Relaxed structures: Fm-3m CaTe(100) on Fd-3m Si(111)

3 cells of CaTe(100) on 5 of Si(111), with [001] along [1-21]; the film is strained by +4.6% and +0.6% in the plane and −0.7% along its normal. The learned potential PET-MAD placed the film on the substrate, for up to three pairs of terminations. DFT then relaxed up to 6 Å on each side of the interface, with the rest of the substrate held and the rest of the film rigid, and the same atoms of each slab alone.

The interface (18 Ca, 5 H, 80 Si and 18 Te atoms), relaxed in r2SCAN+rVV10:
121
Lattice="0 6.6516 0 -9.6007 -3.3258 0 0 0 56" pbc="T T F"
H -9.589 -3.32 6.516
H -7.669 0.006 6.516
H -3.829 0.006 6.516
H -5.749 3.332 6.516
H -1.909 3.332 6.516
Si -9.592 -3.322 8.01
Si -7.672 0.004 8.01
Si -3.832 0.004 8.01
Si -5.752 3.33 8.01
Si -1.911 3.33 8.01
Si -7.673 -2.215 8.766
Si -9.593 1.111 8.766
Si -5.753 1.111 8.766
Si -1.913 1.111 8.766
Si -3.833 4.437 8.766
Si -7.671 -2.214 11.115
Si -9.591 1.112 11.115
Si -5.751 1.112 11.115
Si -1.911 1.112 11.115
Si -3.831 4.438 11.115
Si -9.591 -1.106 11.895
Si -5.751 -1.106 11.895
Si -7.671 2.22 11.895
Si -3.831 2.22 11.895
Si -1.911 5.546 11.895
Si -5.76 -1.109 14.242
Si -7.681 2.217 14.242
Si -3.84 2.217 14.242
Si 0 2.217 14.242
Si -1.92 5.543 14.242
Si -7.681 0 15.025
Si -3.84 0 15.025
Si 0 0 15.025
Si -5.76 3.326 15.025
Si -1.92 3.326 15.025
Si -7.681 0 17.377
Si -3.84 0 17.377
Si 0 0 17.377
Si -5.76 3.326 17.377
Si -1.92 3.326 17.377
Si -7.681 -2.217 18.161
Si -5.76 1.109 18.161
Si -1.92 1.109 18.161
Si -3.84 4.434 18.161
Si 0 4.434 18.161
Si -7.681 -2.217 20.513
Si -5.76 1.109 20.513
Si -1.92 1.109 20.513
Si -3.84 4.434 20.513
Si 0 4.434 20.513
Si -5.76 -1.109 21.297
Si -7.681 2.217 21.297
Si -3.84 2.217 21.297
Si 0 2.217 21.297
Si -1.92 5.543 21.297
Si -5.76 -1.109 23.648
Si -7.681 2.217 23.648
Si -3.84 2.217 23.648
Si 0 2.217 23.648
Si -1.92 5.543 23.648
Si -7.681 0 24.432
Si -3.84 0 24.432
Si 0 0 24.432
Si -5.76 3.326 24.432
Si -1.92 3.326 24.432
Si -7.679 -0.011 26.784
Si -3.844 0.002 26.785
Si -5.763 3.335 26.8
Si -1.925 3.334 26.8
Si -0.009 6.64 26.784
Si -7.706 -2.226 27.579
Si -9.583 1.099 27.58
Si -5.768 1.109 27.551
Si -1.92 1.108 27.551
Si -3.843 4.448 27.594
Si -5.694 1.085 29.899
Si -1.997 1.082 29.899
Si -7.657 -2.179 29.963
Si -3.844 4.433 29.956
Si -0.033 4.471 29.963
Si -7.617 2.21 30.625
Si -0.074 2.209 30.626
Si -3.844 2.228 30.747
Si -5.744 -1.093 30.754
Si -1.945 5.557 30.758
Te -7.164 2.245 33.29
Te -0.54 2.245 33.291
Ca -6.913 -1.089 33.515
Ca -0.792 5.563 33.52
Ca -3.853 2.25 33.639
Te -3.853 -1.066 33.775
Te -7.09 -1.08 36.705
Ca -7.071 2.245 36.708
Ca -0.64 2.245 36.708
Te -0.621 5.572 36.706
Ca -3.856 -1.075 36.775
Te -3.855 2.252 36.755
Ca -7.056 -1.079 39.873
Te -3.856 -1.079 39.873
Te -7.056 2.247 39.873
Ca -3.856 2.247 39.873
Te -0.655 2.247 39.873
Ca -0.655 5.573 39.873
Te -7.056 -1.079 43.029
Ca -3.856 -1.079 43.029
Ca -7.056 2.247 43.029
Te -3.856 2.247 43.029
Ca -0.655 2.247 43.029
Te -0.655 5.573 43.029
Ca -7.047 -1.072 46.209
Te -3.851 -1.077 46.161
Te -7.051 2.249 46.161
Te -0.651 2.249 46.161
Ca -3.847 2.253 46.209
Ca -0.647 5.579 46.209
Ca -3.85 -1.077 49.229
Ca -7.05 2.249 49.229
Ca -0.65 2.249 49.229
Te -7.052 -1.076 49.385
Te -3.852 2.25 49.385
Te -0.651 5.575 49.385

The strained slab of Fm-3m CaTe(100) alone (18 Ca and 18 Te atoms), relaxed in r2SCAN+rVV10:
36
Lattice="0 6.6516 0 -9.6007 -3.3258 0 0 0 30.24" pbc="T T F"
Te -3.862 -1.085 7.187
Te -7.063 2.241 7.187
Te -0.662 2.241 7.187
Ca -7.061 -1.087 7.342
Ca -3.861 2.239 7.342
Ca -0.661 5.565 7.342
Te -7.064 -1.085 10.411
Ca -3.863 -1.086 10.361
Ca -7.063 2.24 10.361
Te -3.864 2.241 10.411
Ca -0.663 2.24 10.361
Te -0.663 5.567 10.411
Ca -7.066 -1.087 13.541
Te -3.866 -1.087 13.541
Te -7.066 2.239 13.541
Ca -3.866 2.239 13.541
Te -0.665 2.239 13.541
Ca -0.665 5.564 13.541
Te -7.066 -1.087 16.698
Ca -3.866 -1.087 16.698
Ca -7.066 2.239 16.698
Te -3.866 2.239 16.698
Ca -0.665 2.239 16.698
Te -0.665 5.564 16.698
Te -3.861 -1.085 19.829
Te -7.061 2.241 19.829
Te -0.661 2.241 19.829
Ca -7.057 -1.081 19.878
Ca -3.857 2.245 19.878
Ca -0.657 5.571 19.878
Ca -3.86 -1.085 22.897
Ca -7.06 2.241 22.897
Ca -0.66 2.241 22.897
Te -7.062 -1.085 23.053
Te -3.862 2.241 23.053
Te -0.661 5.567 23.053
